Fe6SiC2F6 (P-31m)

Fe6SiC2F6 was built from Ti2CF2 (P-3m1; itself a constructed crystal) by replacing 33.3% of the C by Si in an ordered pattern, then replacing Ti by Fe.

How was it computed?
r2SCAN+rVV10: meta-GGA DFT (VASP), gave the structure
rev-vdW-DF2: plane-wave DFT (VASP), relaxed for itself

Computing times, on virtual CPUs of a shared Intel Xeon server
Method | k-points | One run
r2SCAN+rVV10 (VASP) | 6×6×4 | not given
rev-vdW-DF2 (VASP) | 6×6×4 | not given
HSE06 (VASP) | 4×4×3 | not given
PBEsol+DMFT (w2dynamics) | 8×8×6 | 7.2 min on 8 CPUs
One run is the wall time to compute the 15-atom cell from scratch, at fixed geometry with those k-points, plus any analysis of its bands, orbitals and charges, which differs between methods. DMFT's k-points and times are for primitive cells, which can have fewer atoms, and one run covers its bands and all the iterations of its loop.

A machine-learned potential finds that this structure, once disturbed, distorts and gains at least 227 meV per atom. r2SCAN+rVV10 tends to overstate a metal's moments. The formation energy's elemental references include diamond-cubic C. The density of states is a broadened average over interpolated bands, and can be 20% or more from the value at the Fermi level itself. The spins were started parallel, and another order may lie lower.

Where are the atoms?
The crystal is trigonal (P-31m). Its primitive cell in fractional coordinates:
a, b, c = 5.377, 5.377, 6.838 Å; α, β, γ = 90°, 90°, 60°
Si 0 0 0
C 0.3333 0.3333 0
C 0.6667 0.6667 0
F 0.3119 0.6881 0.3419
F 0.6881 0 0.3419
F 0 0.3119 0.3419
F 0.3119 0 0.6581
F 0.6881 0.3119 0.6581
F 0 0.6881 0.6581
Fe 0.3776 0.6224 0.8256
Fe 0.6224 0 0.8256
Fe 0 0.3776 0.8256
Fe 0.3776 0 0.1744
Fe 0.6224 0.3776 0.1744
Fe 0 0.6224 0.1744

What does the calculation predict?
Formation energy (eV/atom): r2SCAN+rVV10 gives −0.919
Spin moment per atom (μB): r2SCAN+rVV10 gives 1.32, rev-vdW-DF2 gives 0.80
Volume per atom (Å³): r2SCAN+rVV10 gives 11.41
Density of states within 0.4 eV of E_F (states/eV per atom): r2SCAN+rVV10 gives 0.45, rev-vdW-DF2 gives 0.73

It has no band gap in r2SCAN+rVV10, and the states at the Fermi level are mainly Fe d. Local-orbital LDA in the program SIESTA disagrees on the density of states within 0.4 eV of E_F, giving 1.07 states/eV per atom. Dynamical mean-field theory (PBEsol+DMFT in w2dynamics; U = 7.2 eV and J = 0.82 eV on Fe d; a static U of 12 eV on F p) describes the paramagnet at 600 K. Such results depend on U and J, and some true Mott insulators stay metals. The paramagnet is a bad metal, in which d electrons of Fe scatter too strongly to form quasiparticles, so it has no mass enhancement. It has unscreened d moments of up to 3.0 μB.